Relaxed point defects in GeCu2Cd2Zn5S10 (C2)

Each is one defect in a periodic cell, named by the atoms that it adds and removes. Nearby atoms may have rearranged, and its site needn't be the most stable one. Unless it was free, the lattice is the bulk crystal's, which may come from another functional.

One Cd vacancy (Cd5Cu6Ge3S30Zn15, net moment 1.8 μB), relaxed in r2SCAN+rVV10:
59
Lattice="6.0013 -8.2069 0.0611 0 16.4138 0 0.1014 0 12.1534" pbc="T T T"
Ge 0.034 10.896 0.03
Ge 0.005 16.4 0.032
Ge 5.98 -2.7 0.147
S 1.851 -1.208 0.498
S 1.816 4.251 0.489
S 1.76 9.644 0.623
Cu 3.449 10.972 1.223
Cu 3.697 -0.02 1.27
Cu 3.568 5.524 1.315
S 5.285 -6.91 1.776
S 5.476 -1.347 1.814
S 5.284 4.022 1.784
Cd 1.284 13.66 2.447
Cd 1.288 2.721 2.457
S 2.995 6.811 3.046
S 3.188 -4.2 3.109
S 3.167 1.241 3.099
Zn 4.877 -2.704 3.654
Zn 4.705 8.113 3.73
Zn 4.929 2.593 3.762
S 0.745 9.513 4.138
S 0.609 15.14 4.345
S 0.643 4.189 4.365
Zn 2.461 0.02 4.926
Zn 2.495 5.539 4.861
Zn 2.39 10.897 4.882
S 4.272 -1.342 5.473
S 4.269 4.109 5.453
S 4.248 9.592 5.503
Zn 0.108 8.26 5.936
Zn 6.039 -5.471 6.13
Zn 6.044 5.464 6.125
S 1.84 1.388 6.729
S 1.839 6.849 6.718
S 1.845 12.318 6.697
Zn 3.641 -2.709 7.243
Zn 3.651 2.769 7.255
Zn 3.619 8.229 7.289
S 5.476 1.436 7.812
S 5.45 -4.035 7.88
S 5.455 6.91 7.873
Zn 1.286 -0.051 8.478
Zn 1.281 5.431 8.476
Zn 1.279 10.903 8.465
S 2.959 -1.496 9.107
S 2.949 3.974 9.113
S 2.93 9.448 9.16
Cd 4.807 -5.471 9.817
Cd 4.84 0.003 9.757
Cd 4.817 5.456 9.804
S 0.806 12.218 10.447
S 0.799 1.278 10.453
S 0.793 6.739 10.459
Cu 2.499 -2.701 10.977
Cu 2.513 2.766 10.996
Cu 2.468 8.287 11.07
S 4.285 1.509 11.734
S 4.255 -3.944 11.769
S 4.269 6.994 11.754
